Relaxed structures: Mg3CdTe4

In Mg3CdTe4, one Te atom in 16 (next to 2 Cd and 2 Mg) was replaced by Se, Sb or I. All runs used one cell of 32 atoms, in which the atoms and the lattice relaxed.

Mg3CdTe4 (P-4m2), relaxed in r2SCAN:
{"group": "P-4m2", "cell": {"a": 4.594, "c": 12.943}, "sites": [["Cd", "1d", 0, 0, 0.5], ["Mg", "1a", 0, 0, 0], ["Mg", "2f", 0.5, 0.5, 0.2481], ["Te", "2g", 0, 0.5, 0.1241], ["Te", "2g", 0, 0.5, 0.6288]]}

Mg3CdTe4 (P-4m2), relaxed in r2SCAN+D3(BJ):
{"group": "P-4m2", "cell": {"a": 4.567, "c": 12.864}, "sites": [["Cd", "1d", 0, 0, 0.5], ["Mg", "1a", 0, 0, 0], ["Mg", "2f", 0.5, 0.5, 0.248], ["Te", "2g", 0, 0.5, 0.124], ["Te", "2g", 0, 0.5, 0.6289]]}

Se substituting for Te (next to 2 Cd and 2 Mg) in Mg3CdTe4 (P-4m2), 1 in 16, relaxed in r2SCAN:
32
Lattice="0 9.1463 0 -9.1463 0 0 4.5731 4.5731 12.8797" pbc="T T T"
Mg -4.573 4.589 0.01
Mg -4.573 9.131 0.01
Te 0 2.287 1.533
Te -4.573 2.287 1.598
Te 0 6.86 1.602
Te -4.573 6.86 1.655
Mg -6.878 2.287 3.178
Mg -2.268 2.287 3.178
Mg -6.883 6.86 3.243
Mg -2.263 6.86 3.243
Te -6.887 4.547 4.816
Te -2.259 4.547 4.816
Te -6.887 9.172 4.816
Te -2.259 9.172 4.816
Cd -4.573 4.556 6.446
Cd -4.573 9.163 6.446
Cd 0 4.485 6.531
Cd 0 9.234 6.531
Te -4.573 6.86 8.1
Te 0 6.86 8.1
Te -4.573 11.433 8.128
Se 0 11.433 8.105
Mg -2.155 11.433 9.572
Mg 2.155 11.433 9.572
Mg -2.283 6.86 9.696
Mg 2.283 6.86 9.696
Te -2.261 4.537 11.246
Te 2.261 4.537 11.246
Te -2.261 9.182 11.246
Te 2.261 9.182 11.246
Mg -4.573 9.177 12.828
Mg -4.573 13.688 12.828

Se substituting for Te (next to 2 Cd and 2 Mg) in Mg3CdTe4 (P-4m2), 1 in 16, relaxed in PBEsol:
32
Lattice="0 9.0948 0 -9.1005 0 0 4.5503 4.5474 12.7989" pbc="T T T"
Mg -4.55 4.564 0.012
Mg -4.55 9.078 0.012
Te 0 2.274 1.522
Te -4.55 2.274 1.594
Te 0 6.821 1.601
Te -4.55 6.821 1.655
Mg -6.847 2.274 3.166
Mg -2.254 2.274 3.166
Mg -6.848 6.821 3.237
Mg -2.252 6.821 3.237
Te -6.851 4.52 4.805
Te -2.249 4.52 4.805
Te -6.851 9.122 4.805
Te -2.249 9.122 4.805
Cd -4.55 4.528 6.408
Cd -4.55 9.114 6.408
Cd 0 4.465 6.487
Cd 0 9.177 6.487
Te -4.55 6.821 8.03
Te 0 6.821 8.035
Se 0 11.369 8.024
Te -4.55 11.369 8.066
Mg -2.141 11.369 9.496
Mg 2.141 11.369 9.496
Mg -2.273 6.821 9.627
Mg 2.273 6.821 9.627
Te -2.249 4.508 11.17
Te 2.249 4.508 11.17
Te -2.249 9.135 11.17
Te 2.249 9.135 11.17
Mg -4.55 9.13 12.745
Mg -4.55 13.607 12.745

Se substituting for Te (next to 2 Cd and 2 Mg) in Mg3CdTe4 (P-4m2), 1 in 16, relaxed in r2SCAN+D3(BJ):
32
Lattice="0 9.092 0 -9.0931 0 0 4.5465 4.546 12.7972" pbc="T T T"
Mg -4.547 4.563 0.012
Mg -4.547 9.075 0.012
Te 0 2.273 1.519
Te -4.547 2.273 1.587
Te -4.547 6.819 1.648
Te 0 6.819 1.592
Mg -6.84 2.273 3.155
Mg -2.253 2.273 3.155
Mg -6.844 6.819 3.223
Mg -2.249 6.819 3.223
Te -6.848 4.519 4.783
Te -2.245 4.519 4.783
Te -6.848 9.119 4.783
Te -2.245 9.119 4.783
Cd -4.547 4.528 6.404
Cd -4.547 9.109 6.404
Cd 0 4.458 6.491
Cd 0 9.18 6.491
Te -4.547 6.819 8.049
Te 0 6.819 8.05
Te -4.547 11.365 8.081
Se 0 11.365 8.054
Mg -2.142 11.365 9.509
Mg 2.142 11.365 9.509
Mg -2.27 6.819 9.636
Mg 2.27 6.819 9.636
Te -2.248 4.509 11.174
Te 2.248 4.509 11.174
Te -2.248 9.129 11.174
Te 2.248 9.129 11.174
Mg -4.547 9.124 12.744
Mg -4.547 13.605 12.744

Sb substituting for Te (next to 2 Cd and 2 Mg) in Mg3CdTe4 (P-4m2), 1 in 16, spin-polarized, relaxed in r2SCAN:
32
Lattice="0 9.0696 0 -9.1558 0 0 4.5779 4.5348 13.1558" pbc="T T T"
Mg 0 0.022 0.018
Mg 0 4.512 0.018
Te -4.578 2.267 1.629
Te -4.578 6.802 1.612
Te 0 6.802 1.629
Te 0 2.267 1.678
Mg -6.862 6.802 3.234
Mg -2.294 6.802 3.234
Mg -6.848 2.267 3.263
Mg -2.308 2.267 3.263
Te -6.856 4.545 4.878
Te -2.3 4.545 4.878
Te -6.856 9.06 4.878
Te -2.3 9.06 4.878
Cd 0 4.421 6.544
Cd 0 9.183 6.544
Cd -4.578 4.536 6.57
Cd -4.578 9.068 6.57
Te 0 6.802 8.218
Te -4.578 6.802 8.272
Te -4.578 11.337 8.271
Sb 0 11.337 8.337
Mg -2.281 6.802 9.868
Mg 2.281 6.802 9.868
Mg -2.309 11.337 9.941
Mg 2.309 11.337 9.941
Te -2.302 4.56 11.544
Te 2.302 4.56 11.544
Te -2.302 9.044 11.544
Te 2.302 9.044 11.544
Mg 0 4.541 13.141
Mg 0 9.063 13.141

Sb substituting for Te (next to 2 Cd and 2 Mg) in Mg3CdTe4 (P-4m2), 1 in 16, spin-polarized, relaxed in PBEsol:
32
Lattice="0 9.0044 0 -9.1032 0 0 4.5516 4.5022 13.094" pbc="T T T"
Mg 0 0.028 0.019
Mg 0 4.474 0.019
Te -4.552 2.251 1.627
Te -4.552 6.753 1.609
Te 0 6.753 1.624
Te 0 2.251 1.688
Mg -6.823 6.753 3.226
Mg -2.28 6.753 3.226
Mg -6.804 2.251 3.262
Mg -2.299 2.251 3.262
Te -6.818 4.514 4.879
Te -2.286 4.514 4.879
Te -6.818 8.992 4.879
Te -2.286 8.992 4.879
Cd 0 4.389 6.513
Cd -4.552 4.505 6.54
Cd -4.552 9.001 6.54
Cd 0 9.118 6.513
Te -4.552 6.753 8.216
Te 0 6.753 8.15
Te -4.552 11.255 8.211
Sb 0 11.255 8.289
Mg -2.263 6.753 9.803
Mg 2.263 6.753 9.803
Mg -2.298 11.255 9.882
Mg 2.298 11.255 9.882
Te -2.29 4.53 11.484
Te 2.29 4.53 11.484
Te -2.29 8.977 11.484
Te 2.29 8.977 11.484
Mg 0 4.508 13.074
Mg 0 8.998 13.074

Sb substituting for Te (next to 2 Cd and 2 Mg) in Mg3CdTe4 (P-4m2), 1 in 16, spin-polarized, relaxed in r2SCAN+D3(BJ):
32
Lattice="0 9.01 0 -9.0972 0 0 4.5486 4.505 13.0888" pbc="T T T"
Mg 0 0.025 0.018
Mg 0 4.48 0.018
Te -4.549 2.252 1.62
Te -4.549 6.757 1.604
Te 0 6.757 1.618
Te 0 2.252 1.674
Mg -6.802 2.252 3.247
Mg -2.295 2.252 3.247
Mg -6.819 6.757 3.215
Mg -2.278 6.757 3.215
Te -6.813 4.516 4.852
Te -2.284 4.516 4.852
Te -6.813 8.999 4.852
Te -2.284 8.999 4.852
Cd 0 4.389 6.512
Cd -4.549 4.508 6.536
Cd -4.549 9.007 6.536
Cd 0 9.126 6.512
Te -4.549 6.757 8.233
Te 0 6.757 8.172
Te -4.549 11.262 8.23
Sb 0 11.262 8.302
Mg -2.264 6.757 9.815
Mg 2.264 6.757 9.815
Mg -2.297 11.262 9.893
Mg 2.297 11.262 9.893
Te -2.287 4.532 11.486
Te 2.287 4.532 11.486
Te -2.287 8.983 11.486
Te 2.287 8.983 11.486
Mg 0 4.511 13.072
Mg 0 9.004 13.072

I substituting for Te (next to 2 Cd and 2 Mg) in Mg3CdTe4 (P-4m2), 1 in 16, relaxed in r2SCAN:
32
Lattice="0 9.2477 0 -9.2363 0 0 4.6182 4.6238 13.0369" pbc="T T T"
Mg 0 4.612 0.06
Mg 0 9.259 0.06
Te -4.618 6.936 1.533
Te -4.618 2.312 1.565
Te 0 6.936 1.641
Te 0 2.312 1.658
Mg -6.895 2.312 3.215
Mg -2.342 2.312 3.215
Mg -6.88 6.936 3.197
Mg -2.356 6.936 3.197
Te -6.882 4.626 4.798
Te -2.354 4.626 4.798
Te -6.882 9.245 4.798
Te -2.354 9.245 4.798
Cd 0 4.744 6.406
Cd 0 9.127 6.406
Cd -4.618 4.651 6.501
Cd -4.618 9.221 6.501
Te -4.618 6.936 8.192
Te 0 6.936 8.219
Te -4.618 11.56 8.176
I 0 11.56 8.415
Mg -2.32 6.936 9.789
Mg 2.32 6.936 9.789
Mg -2.448 11.56 9.943
Mg 2.448 11.56 9.943
Te -2.339 4.651 11.44
Te 2.339 4.651 11.44
Te -2.339 9.22 11.44
Te 2.339 9.22 11.44
Mg 0 4.63 13.009
Mg 0 9.241 13.009

I substituting for Te (next to 2 Cd and 2 Mg) in Mg3CdTe4 (P-4m2), 1 in 16, relaxed in PBEsol:
32
Lattice="0 9.2102 0 -9.1932 0 0 4.5966 4.6051 12.9249" pbc="T T T"
Mg 0 4.605 0.047
Mg 0 9.211 0.047
Te -4.597 2.303 1.576
Te 0 2.303 1.63
Te -4.597 6.908 1.551
Te 0 6.908 1.634
Mg -6.877 2.303 3.198
Mg -2.316 2.303 3.198
Mg -6.859 6.908 3.19
Mg -2.334 6.908 3.19
Te -6.863 4.605 4.786
Te -2.331 4.605 4.786
Te -6.863 9.211 4.786
Te -2.331 9.211 4.786
Cd 0 4.763 6.352
Cd 0 9.052 6.352
Cd -4.597 4.628 6.452
Cd -4.597 9.187 6.452
Te -4.597 6.908 8.103
Te -4.597 11.513 8.082
Te 0 6.908 8.162
I 0 11.513 8.215
Mg -2.324 6.908 9.712
Mg 2.324 6.908 9.712
Mg -2.421 11.513 9.822
Mg 2.421 11.513 9.822
Te -2.316 4.623 11.333
Te 2.316 4.623 11.333
Te -2.316 9.192 11.333
Te 2.316 9.192 11.333
Mg 0 4.61 12.912
Mg 0 9.205 12.912

I substituting for Te (next to 2 Cd and 2 Mg) in Mg3CdTe4 (P-4m2), 1 in 16, relaxed in r2SCAN+D3(BJ):
32
Lattice="0 9.1951 0 -9.1712 0 0 4.5856 4.5976 12.9539" pbc="T T T"
Mg 0 4.583 0.062
Mg 0 9.21 0.062
Te -4.586 6.896 1.518
Te -4.586 2.299 1.553
Te 0 6.896 1.628
Te 0 2.299 1.653
Mg -6.843 2.299 3.197
Mg -2.328 2.299 3.197
Mg -6.832 6.896 3.176
Mg -2.339 6.896 3.176
Te -6.837 4.601 4.765
Te -2.334 4.601 4.765
Te -6.837 9.192 4.765
Te -2.334 9.192 4.765
Cd 0 4.691 6.381
Cd 0 9.102 6.381
Cd -4.586 4.626 6.457
Cd -4.586 9.167 6.457
Te -4.586 6.896 8.139
Te -4.586 11.494 8.119
Te 0 6.896 8.152
I 0 11.494 8.379
Mg -2.299 6.896 9.721
Mg 2.299 6.896 9.721
Mg -2.434 11.494 9.884
Mg 2.434 11.494 9.884
Te -2.324 4.629 11.365
Te 2.324 4.629 11.365
Te -2.324 9.163 11.365
Te 2.324 9.163 11.365
Mg 0 4.604 12.923
Mg 0 9.189 12.923
